Relaxed point defects in InAsZnTe (Pmn21)

Each is one defect in a periodic cell, named by the atoms that it adds and removes. Nearby atoms may have rearranged, and its site needn't be the most stable one. Unless it was free, the lattice is the bulk crystal's, which may come from another functional.

Zn in place of one As atom (As11In12Te12Zn13, charge -1), loosely relaxed in r2SCAN+rVV10:
48
Lattice="0 8.6027 -6.0856 0 8.6027 6.0856 12.8941 0 0" pbc="T T T"
As 10.811 9.743 -4.764
As 2.071 9.769 -4.759
As 6.447 9.77 -4.643
Zn 2.18 11.728 -3.363
Zn 10.721 11.704 -3.374
Zn 6.467 11.741 -3.254
In 2.107 7.676 -3.187
In 10.775 7.664 -3.177
In 6.444 7.649 -3.101
Te 4.265 3.239 -1.792
Te 8.616 3.24 -1.756
Te 0.003 3.45 -1.8
Te 12.892 11.647 -1.814
Te 4.288 11.861 -1.755
As 4.257 7.436 -1.666
As 8.63 7.426 -1.657
Te 8.631 11.84 -1.731
As 12.892 7.438 -1.64
Zn 12.795 13.834 -0.493
In 12.889 0.987 -0.414
Zn 4.27 5.429 -0.301
Zn 8.627 5.439 -0.262
Zn 4.307 14.055 -0.251
Zn 0.008 5.525 -0.176
Zn 8.533 14.021 -0.217
In 4.254 9.528 -0.076
In 8.594 0.937 -0.032
In 4.29 0.955 -0.035
In 0 9.446 0.024
In 8.672 9.502 -0.048
Te 10.744 13.919 1.229
Te 2.066 13.974 1.161
Te 6.442 5.307 1.259
Te 2.187 5.37 1.312
Te 10.732 5.359 1.328
As 6.457 9.744 1.351
Te 6.41 13.887 1.36
As 2.159 9.673 1.498
As 10.763 9.611 1.555
Zn 10.763 11.719 2.748
Zn 2.114 11.774 2.699
Zn 6.449 11.671 2.824
In 6.468 7.643 2.882
In 2.249 7.599 3.214
In 10.711 7.535 3.305
Zn 0.075 7.34 4.46
As 8.452 7.421 4.528
As 4.469 7.454 4.505

Zn in place of one As atom (As11In12Te12Zn13, charge -3), relaxed in r2SCAN+rVV10:
48
Lattice="0 8.6027 -6.0856 0 8.6027 6.0856 12.8941 0 0" pbc="T T T"
As 6.452 9.754 -4.656
As 2.114 9.806 -4.633
As 10.8 9.81 -4.645
Zn 2.171 11.79 -3.277
Zn 6.463 11.781 -3.33
Zn 10.75 11.792 -3.283
In 2.137 7.682 -3.121
In 6.446 7.665 -3.085
In 10.759 7.689 -3.129
Te 4.319 3.22 -1.731
Te 8.565 3.214 -1.73
Te 12.893 3.259 -1.731
Te 0.01 11.908 -1.723
Te 4.34 11.934 -1.746
Te 8.581 11.934 -1.742
As 12.893 7.436 -1.616
As 4.293 7.453 -1.615
As 8.604 7.463 -1.621
Zn 4.288 5.434 -0.265
Zn 8.599 5.437 -0.284
Zn 12.892 5.427 -0.267
Zn 8.607 14.156 -0.25
In 0.017 0.712 -0.202
Zn 4.268 14.152 -0.249
In 0 9.594 -0.123
In 4.302 9.586 -0.084
In 8.608 9.586 -0.077
Zn 12.877 14.045 -0.089
In 4.262 0.899 -0.015
In 8.643 0.902 -0.009
Te 10.712 5.343 1.248
Te 2.172 5.342 1.258
Te 6.45 5.389 1.287
Te 6.438 13.958 1.307
As 6.451 9.726 1.409
As 2.165 9.76 1.361
As 10.739 9.753 1.377
Te 2.2 13.893 1.397
Te 10.674 13.89 1.402
Zn 2.14 11.683 2.824
Zn 6.441 11.715 2.776
Zn 10.745 11.679 2.834
In 1.899 7.704 3.03
In 10.983 7.683 3.038
In 6.441 7.673 3.086
As 4.22 7.487 4.404
As 8.662 7.496 4.407
Zn 0 7.201 4.547

Zn in place of one As atom (As11In12Te12Zn13, charge -2, atomic moments summing to 0.5 μB), relaxed in r2SCAN+rVV10:
48
Lattice="0 8.6027 -6.0856 0 8.6027 6.0856 12.8941 0 0" pbc="T T T"
As 6.443 9.777 -4.679
As 2.128 9.791 -4.623
As 10.74 9.846 -4.589
Zn 2.177 11.779 -3.271
Zn 6.438 11.778 -3.314
Zn 10.73 11.851 -3.257
In 2.145 7.685 -3.093
In 6.444 7.686 -3.113
In 10.74 7.706 -3.097
Te 4.319 3.213 -1.759
Te 8.593 3.248 -1.762
Te 12.881 3.175 -1.715
Te 4.319 11.912 -1.717
Te 8.561 11.944 -1.737
Te 0.017 11.96 -1.718
As 12.888 7.44 -1.61
As 4.307 7.466 -1.62
As 8.58 7.454 -1.623
Zn 4.322 5.431 -0.314
Zn 8.572 5.439 -0.278
Zn 12.871 5.396 -0.289
Zn 8.608 14.16 -0.255
Zn 4.327 14.131 -0.241
In 0 9.59 -0.091
In 8.58 9.585 -0.099
Zn 0.09 14.076 -0.065
In 12.851 0.688 -0.031
In 4.259 0.908 -0.038
In 8.633 0.937 -0.038
In 4.272 9.565 -0.048
Te 2.187 5.279 1.197
Te 10.701 5.36 1.238
Te 6.433 5.373 1.291
Te 6.474 13.958 1.32
Te 10.736 13.962 1.347
As 2.136 9.673 1.433
As 6.442 9.739 1.403
As 10.713 9.778 1.354
Te 2.241 13.901 1.405
Zn 2.121 11.648 2.823
Zn 6.458 11.72 2.774
Zn 10.77 11.719 2.788
In 1.994 7.504 3.024
In 6.451 7.675 3.043
In 10.909 7.698 2.99
As 4.269 7.464 4.421
As 8.641 7.504 4.41
Zn 12.866 7.32 4.485

In in place of one Te atom (As12In13Te11Zn12, charge +1), relaxed in r2SCAN+rVV10:
48
Lattice="0 8.6027 -6.0856 0 8.6027 6.0856 12.8941 0 0" pbc="T T T"
As 2.148 9.659 -4.641
As 6.456 9.74 -4.622
As 10.769 9.696 -4.623
Zn 2.593 11.681 -3.515
Zn 10.333 11.745 -3.53
Zn 6.457 11.736 -3.272
In 2.141 7.533 -3.089
In 6.442 7.623 -3.069
In 10.756 7.588 -3.044
Te 0.011 3.301 -1.782
Te 8.626 3.249 -1.731
Te 4.284 3.254 -1.73
Te 8.582 11.881 -1.656
As 0.013 7.315 -1.602
As 4.289 7.402 -1.596
As 8.592 7.443 -1.59
Te 4.347 11.858 -1.65
In 12.749 12.068 -1.545
In 0.065 9.558 -0.308
Zn 12.809 14.341 -0.29
Zn 0.002 5.375 -0.208
Zn 4.288 5.419 -0.212
Zn 8.575 5.44 -0.248
Zn 4.289 14.094 -0.206
Zn 8.572 14.117 -0.207
In 4.327 0.938 -0.053
In 0.008 1.097 -0.058
In 8.591 0.945 -0.042
In 4.302 9.489 -0.015
In 8.625 9.519 0
Te 2.084 13.886 1.226
Te 6.447 5.32 1.33
Te 10.751 5.372 1.334
As 10.844 9.749 1.344
Te 6.435 13.927 1.336
Te 10.732 13.928 1.296
Te 2.12 5.332 1.376
As 2.117 9.732 1.376
As 6.457 9.751 1.444
Zn 2.17 11.705 2.765
Zn 6.454 11.726 2.84
Zn 10.746 11.69 2.77
In 2.17 7.704 3.004
In 6.458 7.65 2.994
In 10.743 7.732 2.985
As 0.001 7.656 4.449
As 4.313 7.446 4.477
As 8.609 7.464 4.472

In in place of one Te atom (As12In13Te11Zn12, charge +3), relaxed in r2SCAN+rVV10:
48
Lattice="0 8.6027 -6.0856 0 8.6027 6.0856 12.8941 0 0" pbc="T T T"
As 2.163 9.639 -4.686
As 10.735 9.645 -4.662
As 6.454 9.738 -4.603
Zn 2.595 11.667 -3.568
Zn 10.302 11.677 -3.551
Zn 6.45 11.706 -3.223
In 2.197 7.6 -3.051
In 6.437 7.602 -3.109
In 10.679 7.601 -3.035
In 12.876 12.989 -2.508
Te 0.004 3.238 -1.73
Te 4.303 3.233 -1.73
Te 8.605 3.22 -1.729
As 12.889 7.404 -1.652
Te 4.305 11.853 -1.669
Te 8.59 11.86 -1.661
As 4.32 7.405 -1.585
As 8.554 7.399 -1.58
Zn 4.388 5.4 -0.27
Zn 8.486 5.387 -0.276
Zn 12.887 5.417 -0.276
Zn 4.327 14.072 -0.225
Zn 8.565 14.081 -0.216
In 4.362 0.933 -0.056
In 8.552 0.923 -0.052
In 4.337 9.495 -0.051
In 8.562 9.495 -0.055
In 12.887 0.975 -0.045
In 0.005 9.197 0.183
Zn 0 14.506 0.159
Te 2.142 5.358 1.315
Te 10.734 5.351 1.306
Te 2.193 13.892 1.336
Te 6.445 13.903 1.324
Te 10.7 13.9 1.341
Te 6.441 5.278 1.359
As 2.185 9.773 1.423
As 6.451 9.76 1.444
As 10.715 9.776 1.416
Zn 6.456 11.733 2.826
In 6.454 7.639 2.944
Zn 2.148 11.716 2.858
Zn 10.759 11.717 2.853
In 2.256 7.702 3.033
In 10.659 7.703 3.023
As 0.009 7.447 4.41
As 4.364 7.434 4.496
As 8.551 7.432 4.489

In in place of one Te atom (As12In13Te11Zn12, charge -3), relaxed in r2SCAN+rVV10:
48
Lattice="0 8.6027 -6.0856 0 8.6027 6.0856 12.8941 0 0" pbc="T T T"
As 2.156 9.766 -4.68
As 6.446 9.768 -4.714
As 10.723 9.765 -4.7
Zn 2.053 11.732 -3.239
Zn 6.462 11.703 -3.228
Zn 10.859 11.713 -3.246
In 2.11 7.693 -3.067
In 6.452 7.705 -3.113
In 10.792 7.694 -3.078
In 0.004 12.07 -1.868
Te 0.003 3.301 -1.754
Te 4.297 3.257 -1.714
Te 8.601 3.258 -1.717
Te 4.304 11.844 -1.748
Te 8.61 11.856 -1.742
As 4.314 7.524 -1.621
As 8.592 7.528 -1.622
As 0.002 7.507 -1.532
Zn 4.297 5.519 -0.289
Zn 8.606 5.522 -0.29
Zn 12.889 5.478 -0.254
In 12.889 9.891 -0.257
Zn 0.015 13.914 -0.197
Zn 4.288 14.011 -0.222
Zn 8.605 14.013 -0.213
In 4.27 0.872 -0.076
In 8.611 0.867 -0.092
In 0 0.952 -0.109
In 4.255 9.583 0.011
In 8.644 9.589 0.009
Te 2.192 5.33 1.251
Te 6.451 5.289 1.268
Te 10.702 5.33 1.256
Te 6.445 13.926 1.348
Te 2.176 13.97 1.379
Te 10.728 13.971 1.367
As 2.087 9.695 1.459
As 6.449 9.744 1.453
As 10.809 9.696 1.466
Zn 2.17 11.705 2.783
Zn 6.448 11.718 2.85
Zn 10.732 11.715 2.781
In 2.097 7.592 2.998
In 6.432 7.589 2.95
In 10.77 7.591 3
As 4.298 7.374 4.447
As 8.569 7.365 4.441
As 12.882 7.374 4.546

In in place of one Te atom (As12In13Te11Zn12, charge -2, atomic moments summing to 0.5 μB), relaxed in r2SCAN+rVV10:
48
Lattice="0 8.6027 -6.0856 0 8.6027 6.0856 12.8941 0 0" pbc="T T T"
As 6.456 9.75 -4.707
As 2.183 9.788 -4.634
As 10.751 9.808 -4.607
Zn 6.462 11.719 -3.301
Zn 2.163 11.735 -3.151
In 2.114 7.644 -3.11
In 10.79 7.65 -3.097
In 6.456 7.687 -3.094
Zn 10.731 11.758 -3.108
Te 0.004 3.279 -1.754
In 0.04 12.035 -1.832
Te 4.284 3.256 -1.738
Te 8.615 3.255 -1.735
Te 4.376 11.845 -1.726
Te 8.527 11.863 -1.694
As 0.009 7.39 -1.574
As 4.299 7.49 -1.636
As 8.609 7.49 -1.621
Zn 4.29 5.496 -0.286
Zn 8.624 5.488 -0.276
In 12.871 9.738 -0.34
Zn 12.846 14.094 -0.31
Zn 0.011 5.42 -0.203
Zn 4.277 14.024 -0.229
Zn 8.574 14.047 -0.204
In 4.277 0.897 -0.077
In 8.644 0.917 -0.053
In 0.014 1.013 -0.029
In 4.259 9.556 -0.012
In 8.625 9.554 0.006
Te 2.202 5.309 1.292
Te 6.455 5.318 1.27
Te 10.721 5.309 1.312
Te 2.115 13.928 1.294
Te 6.424 13.939 1.35
Te 10.732 13.938 1.321
As 2.067 9.71 1.392
As 10.814 9.699 1.413
As 6.437 9.732 1.451
Zn 2.151 11.692 2.762
Zn 6.447 11.72 2.834
Zn 10.75 11.692 2.769
In 2.123 7.628 2.958
In 6.443 7.61 2.988
In 10.752 7.629 2.982
As 4.287 7.396 4.454
As 8.593 7.412 4.476
As 12.889 7.522 4.499

In in place of one As atom (As11In13Te12Zn12, charge -2), loosely relaxed in r2SCAN+rVV10:
48
Lattice="0 8.6027 -6.0856 0 8.6027 6.0856 12.8941 0 0" pbc="T T T"
As 6.451 9.751 -4.658
As 2.152 9.825 -4.606
As 10.756 9.826 -4.617
Zn 6.459 11.775 -3.337
Zn 2.186 11.803 -3.243
Zn 10.722 11.799 -3.248
In 2.135 7.679 -3.12
In 6.444 7.663 -3.093
In 10.758 7.683 -3.126
Te 4.334 3.22 -1.727
Te 8.557 3.217 -1.731
Te -0.001 3.279 -1.743
Te 0.005 11.848 -1.725
Te 4.352 11.937 -1.741
Te 8.561 11.936 -1.737
As 12.892 7.427 -1.619
As 4.291 7.451 -1.627
As 8.602 7.459 -1.633
Zn 4.308 5.437 -0.28
Zn 8.581 5.44 -0.298
Zn 12.89 5.436 -0.255
Zn 4.285 14.133 -0.24
Zn 8.597 14.136 -0.242
In 0.013 0.906 -0.074
In 0.002 9.55 -0.094
In 4.318 9.584 -0.108
In 8.587 9.584 -0.103
In 4.275 0.913 -0.023
In 8.628 0.915 -0.021
Zn 12.887 13.89 -0.034
Te 2.185 5.322 1.245
Te 10.699 5.321 1.24
Te 6.45 5.379 1.284
As 2.186 9.788 1.346
Te 6.441 13.955 1.316
As 6.45 9.733 1.4
As 10.716 9.785 1.354
Te 2.215 13.886 1.404
Te 10.669 13.885 1.404
Zn 2.168 11.684 2.847
Zn 6.443 11.717 2.769
Zn 10.723 11.684 2.849
In 2.083 7.692 2.928
In 10.805 7.682 2.931
In 6.443 7.671 3.044
As 4.269 7.478 4.427
As 8.618 7.484 4.427
In -0.001 7.246 4.553

In in place of one As atom (As11In13Te12Zn12, charge -1, atomic moments summing to 0.5 μB), relaxed in r2SCAN+rVV10:
48
Lattice="0 8.6027 -6.0856 0 8.6027 6.0856 12.8941 0 0" pbc="T T T"
As 6.45 9.781 -4.674
As 2.168 9.821 -4.605
As 10.722 9.851 -4.59
Zn 6.446 11.779 -3.319
Zn 2.21 11.794 -3.246
Zn 10.7 11.835 -3.238
In 2.139 7.693 -3.102
In 6.444 7.69 -3.111
In 10.749 7.709 -3.104
Te 4.324 3.228 -1.759
Te 8.586 3.246 -1.767
Te 12.884 3.25 -1.737
Te 0.013 11.86 -1.741
Te 4.339 11.915 -1.713
Te 8.553 11.939 -1.725
As 12.89 7.437 -1.616
As 4.299 7.462 -1.634
As 8.589 7.461 -1.637
Zn 4.323 5.441 -0.314
Zn 8.562 5.445 -0.305
Zn 12.877 5.433 -0.26
Zn 4.334 14.101 -0.225
Zn 8.571 14.136 -0.25
In 12.89 9.533 -0.054
In 4.285 9.563 -0.075
In 8.582 9.578 -0.104
In 4.279 0.937 -0.041
In 12.882 0.923 0.018
In 8.623 0.953 -0.045
Zn 0.041 13.833 -0.033
Te 2.193 5.284 1.214
Te 10.685 5.321 1.225
Te 6.437 5.365 1.278
Te 6.462 13.953 1.341
Te 10.705 13.956 1.34
As 2.156 9.711 1.422
As 6.441 9.746 1.39
As 10.707 9.767 1.378
Te 2.223 13.909 1.385
Zn 2.146 11.67 2.835
Zn 6.454 11.716 2.773
Zn 10.75 11.72 2.798
In 10.722 7.632 2.932
In 2.196 7.544 2.959
In 6.447 7.673 2.991
As 8.575 7.492 4.44
In 12.885 7.346 4.503
As 4.335 7.457 4.464

In in place of one Zn atom (As12In13Te12Zn11, charge +1), relaxed in r2SCAN+rVV10:
48
Lattice="0 8.6027 -6.0856 0 8.6027 6.0856 12.8941 0 0" pbc="T T T"
As 2.175 9.747 -4.675
As 6.45 9.749 -4.654
As 10.724 9.747 -4.676
Zn 2.204 11.737 -3.316
Zn 6.452 11.739 -3.289
Zn 10.694 11.738 -3.32
In 6.445 7.649 -3.107
In 2.163 7.698 -3.063
In 10.729 7.698 -3.063
Te 0.002 11.754 -1.815
Te 0.005 3.283 -1.735
Te 4.315 3.266 -1.724
Te 8.59 3.265 -1.723
Te 4.309 11.874 -1.744
Te 8.592 11.872 -1.742
As -0.001 7.443 -1.62
As 4.311 7.452 -1.605
As 8.581 7.451 -1.606
Zn 4.337 14.055 -0.26
Zn 8.556 14.055 -0.26
In 12.892 14.08 -0.262
Zn -0.001 5.466 -0.239
Zn 4.303 5.461 -0.242
Zn 8.587 5.46 -0.242
In 4.324 0.944 -0.068
In 8.576 0.94 -0.07
In 4.327 9.561 -0.068
In 8.573 9.559 -0.068
In 0.003 1.008 -0.023
In 0.003 9.5 -0.015
Te 2.149 5.332 1.298
Te 6.445 5.324 1.303
Te 10.743 5.332 1.296
Te 6.447 13.932 1.319
As 2.173 9.766 1.408
As 6.449 9.761 1.438
As 10.725 9.764 1.408
Te 2.246 13.928 1.389
Te 10.645 13.928 1.39
Zn 6.454 11.74 2.814
In 2.218 7.652 2.937
In 10.674 7.651 2.937
Zn 2.166 11.69 2.855
Zn 10.738 11.689 2.854
In 6.444 7.638 2.963
As -0.001 7.606 4.364
As 4.312 7.443 4.472
As 8.579 7.441 4.469

In in place of one Zn atom (As12In13Te12Zn11, charge -1), relaxed in r2SCAN+rVV10:
48
Lattice="0 8.6027 -6.0856 0 8.6027 6.0856 12.8941 0 0" pbc="T T T"
As 2.256 9.721 -4.761
As 10.672 9.728 -4.75
As 6.46 9.771 -4.644
Zn 2.318 11.729 -3.398
Zn 10.608 11.742 -3.397
Zn 6.469 11.767 -3.264
In 6.445 7.691 -3.059
In 2.122 7.734 -3.039
In 10.769 7.748 -3.019
Te 0.015 10.958 -2.417
Te 4.307 3.308 -1.688
Te 8.581 3.31 -1.691
Te 12.891 3.263 -1.746
Te 4.317 11.908 -1.706
Te 8.611 11.92 -1.697
As 4.296 7.513 -1.566
As 8.59 7.534 -1.56
As 0.004 7.354 -1.517
In 12.844 13.408 -0.505
Zn 0.001 5.363 -0.201
Zn 4.276 5.515 -0.215
Zn 8.616 5.525 -0.226
Zn 4.272 14.115 -0.2
Zn 8.597 14.126 -0.195
In 4.381 0.896 -0.128
In 8.547 0.905 -0.12
In 0.014 0.944 -0.049
In 0.006 9.514 -0.003
In 4.309 9.601 -0.011
In 8.584 9.612 0.002
Te 6.451 5.338 1.288
Te 10.741 5.392 1.347
Te 6.436 13.993 1.32
Te 2.151 5.382 1.35
Te 2.207 14.036 1.413
Te 10.647 14.059 1.443
As 2.155 9.842 1.46
As 6.442 9.835 1.484
As 10.748 9.85 1.457
Zn 2.182 11.836 2.842
Zn 10.706 11.839 2.842
In 6.448 7.654 2.926
Zn 6.44 11.829 2.853
In 2.097 7.736 3.017
In 10.799 7.744 3.017
As 4.315 7.422 4.399
As 8.58 7.431 4.402
As 0.002 7.423 4.529

Te in place of one As atom (As23In24Te25Zn24, charge +1), relaxed in r2SCAN+rVV10:
96
Lattice="0 8.6027 -12.1712 0 -8.6027 -12.1712 -12.8941 8.6027 0" pbc="T T T"
As -2.15 1.162 -22.922
Zn -6.443 3.147 -21.54
Zn -2.164 3.135 -21.528
In -10.752 7.661 -21.365
Te -8.59 3.287 -19.998
Te -4.302 3.275 -19.989
As -0.001 -1.148 -19.877
As -8.616 7.453 -19.869
Zn -0.003 -3.119 -18.487
Zn -8.601 5.468 -18.492
Zn -4.313 5.456 -18.496
In 0.001 0.936 -18.304
In -4.293 0.953 -18.317
In -8.6 9.556 -18.317
Te -2.151 -3.264 -16.948
Te -10.745 5.338 -16.949
Te -6.454 5.339 -16.95
Te -2.178 5.337 -16.93
As -6.441 1.16 -16.831
As -2.149 1.165 -16.83
As -10.744 9.767 -16.829
Zn -6.446 3.147 -15.458
Zn -2.154 3.138 -15.44
Zn -10.727 3.167 -15.431
Zn -10.739 11.74 -15.44
In -6.448 -0.946 -15.28
In -2.154 -0.941 -15.28
In -10.74 7.66 -15.28
In -6.446 7.657 -15.279
In -2.147 7.658 -15.254
Te 0 -5.325 -13.909
Te -8.582 3.278 -13.901
Te -4.305 3.289 -13.913
Te 0 3.282 -13.907
Te -8.589 11.892 -13.913
As 0 -1.153 -13.802
As -8.592 -1.15 -13.787
As -4.3 -1.147 -13.792
As -8.594 7.455 -13.792
As -4.302 7.453 -13.786
As 0 7.455 -13.778
Zn -4.32 -3.133 -12.42
Zn -0.003 -3.132 -12.423
Zn -8.576 5.468 -12.42
Zn -4.3 5.469 -12.406
Zn -0.001 5.465 -12.405
Zn -8.597 14.071 -12.407
In 0.001 0.949 -12.262
In -4.323 0.972 -12.262
In -8.57 9.574 -12.262
In 0 -7.64 -12.231
In -8.594 0.956 -12.235
In -4.299 9.559 -12.234
Te -6.451 -3.264 -10.86
Te -2.157 -3.294 -10.883
Te -10.74 5.309 -10.885
Te -6.444 5.339 -10.859
Te -2.15 5.34 -10.865
Te -10.745 13.943 -10.865
As -10.743 1.161 -10.752
As -2.156 1.199 -10.787
As -10.737 9.801 -10.786
As -6.449 1.162 -10.745
As -6.445 9.765 -10.745
Zn -10.728 3.134 -9.36
Zn -6.45 3.147 -9.368
Zn -2.167 3.154 -9.366
Zn -10.727 11.757 -9.366
In -2.357 -0.937 -9.335
In -10.537 7.663 -9.335
In -6.488 -0.944 -9.196
In -6.407 7.659 -9.196
In -2.143 7.661 -9.194
Te -12.893 3.245 -7.831
Te -8.592 3.275 -7.818
Te -4.304 3.288 -7.826
Te 0 3.308 -7.845
As -4.346 -1.148 -7.686
Te 0 -1.125 -7.709
As -8.548 7.454 -7.686
As -4.278 7.452 -7.697
Zn -8.583 5.455 -6.325
Zn -4.295 5.469 -6.319
Zn -0.001 -3.309 -6.204
In -4.319 0.982 -6.162
In -8.575 9.584 -6.161
In 0.001 1.171 -6.002
Te -10.717 5.336 -4.759
Te -6.443 5.337 -4.779
As -6.452 1.16 -4.66
As -2.197 1.171 -4.628
As -10.696 9.774 -4.628
Zn -6.446 3.146 -3.285
Zn -2.167 3.166 -3.26
In -10.747 7.658 -3.083
Te -4.311 3.278 -1.729

As in place of one Te atom (As25In24Te23Zn24, charge -1), relaxed in r2SCAN+rVV10:
96
Lattice="0 8.6027 -12.1712 0 -8.6027 -12.1712 -12.8941 8.6027 0" pbc="T T T"
As -2.141 1.195 -22.895
Zn -6.424 3.14 -21.538
Zn -1.958 3.135 -21.41
In -10.768 7.672 -21.365
Te -8.586 3.275 -19.996
Te -4.266 3.274 -20.012
As -8.606 7.463 -19.876
As 0 -1.091 -19.849
Zn 0 -3.098 -18.512
In 0 1.183 -18.48
Zn -8.595 5.471 -18.499
Zn -4.289 5.455 -18.502
In -4.282 0.975 -18.317
In -8.612 9.58 -18.319
Te -2.148 -3.265 -16.956
Te -10.748 5.337 -16.955
Te -6.444 5.339 -16.951
Te -2.129 5.325 -16.979
As -2.112 1.166 -16.869
As -10.782 9.771 -16.869
As -6.445 1.154 -16.836
Zn -10.749 3.144 -15.456
Zn -6.446 3.142 -15.455
Zn -2.156 3.138 -15.475
Zn -10.735 11.743 -15.475
In -6.445 -0.945 -15.268
In -2.132 -0.922 -15.302
In -2.143 7.636 -15.294
In -10.763 7.681 -15.304
In -6.449 7.658 -15.27
Te 0.001 -5.329 -13.906
Te -8.597 3.277 -13.911
Te -4.297 3.275 -13.907
Te 0.001 3.276 -13.919
Te -8.596 11.878 -13.906
As -4.281 -1.15 -13.799
As 0 -1.153 -13.79
As -8.604 -1.143 -13.788
As -8.614 7.455 -13.801
As -4.291 7.458 -13.789
As 0.001 7.455 -13.788
Zn -4.276 -3.133 -12.404
Zn -0.001 -3.135 -12.397
Zn -8.621 5.472 -12.407
Zn -4.301 5.468 -12.41
Zn -0.002 5.463 -12.413
Zn -8.596 14.071 -12.41
In 0.001 -7.655 -12.214
In -8.619 0.962 -12.221
In -4.295 0.951 -12.235
In 0 0.96 -12.241
In -8.599 9.554 -12.235
In -4.275 9.563 -12.222
Te -6.442 -3.265 -10.869
Te -2.143 -3.299 -10.85
Te -10.752 5.305 -10.851
Te -6.455 5.337 -10.87
Te -2.151 5.338 -10.862
Te -10.745 13.94 -10.863
As -6.449 1.157 -10.751
As -6.445 9.758 -10.753
As -10.753 1.197 -10.723
As -2.147 1.156 -10.743
As -10.747 9.758 -10.743
Zn -6.47 3.142 -9.364
Zn -2.148 3.144 -9.365
Zn -10.745 11.747 -9.366
In -2.129 -0.968 -9.202
In -6.451 -0.945 -9.185
Zn -10.945 3.138 -9.238
In -10.767 7.635 -9.201
In -6.444 7.657 -9.186
In -2.126 7.672 -9.194
As -0.004 -5.306 -7.842
Te -8.632 3.275 -7.843
Te -4.308 3.275 -7.825
Te 0.001 3.281 -7.815
As -4.291 -1.155 -7.712
As -0.001 -1.194 -7.69
As -8.604 7.449 -7.713
As -4.289 7.463 -7.706
Zn -0.005 -3.322 -6.47
Zn -8.607 5.456 -6.332
Zn -4.301 5.472 -6.328
In -4.297 0.947 -6.152
In 0.001 0.932 -6.164
In -8.596 9.551 -6.152
Te -10.768 5.325 -4.81
Te -6.452 5.339 -4.78
As -6.449 1.155 -4.665
As -2.145 1.156 -4.665
As -10.748 9.758 -4.665
Zn -6.447 3.143 -3.284
Zn -2.143 3.145 -3.285
In -10.751 7.634 -3.124
Te -4.296 3.277 -1.739

Zn in place of one In atom (As24In23Te24Zn25, charge -1), relaxed in r2SCAN+rVV10:
96
Lattice="0 8.6027 -12.1712 0 -8.6027 -12.1712 -12.8941 8.6027 0" pbc="T T T"
As -2.015 1.149 -23.016
Zn -2.132 3.08 -21.584
Zn -6.436 3.138 -21.54
In -10.763 7.706 -21.409
Te -8.592 3.268 -19.996
Te -4.277 3.269 -20.005
As 0 -1.155 -19.889
As -8.62 7.451 -19.894
Zn -0.001 -3.135 -18.502
Zn -8.613 5.468 -18.506
Zn -4.289 5.46 -18.498
In -4.295 0.948 -18.328
In 0.001 0.947 -18.331
In -8.599 9.55 -18.328
Te -6.451 5.334 -16.963
Te -2.142 -3.285 -16.947
Te -10.753 5.316 -16.946
Te -2.146 5.344 -16.941
As -6.443 1.153 -16.836
As -2.147 1.152 -16.834
As -10.747 9.755 -16.833
Zn -6.457 3.142 -15.454
Zn -2.145 3.142 -15.458
Zn -10.749 11.746 -15.457
Zn -10.795 3.126 -15.423
In -6.459 -0.951 -15.273
In -2.146 -0.957 -15.281
In -10.748 7.646 -15.282
In -6.435 7.652 -15.273
In -2.097 7.659 -15.231
Te -8.604 3.266 -13.912
Te -4.301 3.271 -13.912
Te 0 3.283 -13.906
Te -8.592 11.874 -13.913
Te 0 -5.442 -13.841
As -4.3 -1.156 -13.794
As 0 -1.164 -13.79
As -8.606 -1.145 -13.788
As -8.594 7.447 -13.795
As -4.288 7.456 -13.788
Zn -0.001 -3.194 -12.464
Zn -4.292 -3.145 -12.413
Zn -8.603 5.459 -12.414
Zn -4.291 5.467 -12.41
Zn -0.006 5.517 -12.447
Zn -8.608 14.071 -12.411
Zn -12.891 0.955 -12.241
In -8.661 0.952 -12.203
In -4.312 0.95 -12.236
In 0.001 0.952 -12.244
In -8.58 9.553 -12.237
In -4.231 9.554 -12.205
Te -6.448 -3.271 -10.869
Te -2.14 -3.283 -10.874
Te -10.755 5.323 -10.876
Te -6.449 5.332 -10.867
Te -2.144 5.335 -10.865
Te -10.755 13.938 -10.867
As -10.876 1.153 -10.842
As -6.469 1.156 -10.755
As -2.153 1.153 -10.753
As -10.739 9.757 -10.753
As -6.423 9.758 -10.756
Zn -10.756 3.087 -9.413
Zn -6.455 3.139 -9.366
Zn -2.148 3.145 -9.375
Zn -10.742 11.749 -9.375
In -2.148 -0.962 -9.204
In -6.458 -0.946 -9.191
In -10.746 7.643 -9.203
In -6.437 7.657 -9.191
In -2.132 7.707 -9.237
Te -12.892 3.268 -7.827
Te -8.615 3.269 -7.832
Te -4.299 3.268 -7.825
Te 0.001 3.264 -7.825
As -4.3 -1.155 -7.711
As 0 -1.156 -7.706
As -8.595 7.449 -7.711
As -4.274 7.452 -7.722
Zn -0.001 -3.147 -6.325
Zn -8.606 5.462 -6.327
Zn -4.282 5.468 -6.335
In -4.292 0.945 -6.145
In -12.893 9.549 -6.141
In -8.602 9.549 -6.143
Te -10.748 5.345 -4.771
Te -6.443 5.334 -4.792
As -2.148 1.145 -4.656
As -6.45 1.152 -4.666
As -10.745 9.75 -4.653
Zn -6.435 3.142 -3.284
Zn -2.096 3.124 -3.257
In -10.797 7.659 -3.06
Te -4.287 3.265 -1.742
As 0 -1.024 -1.517
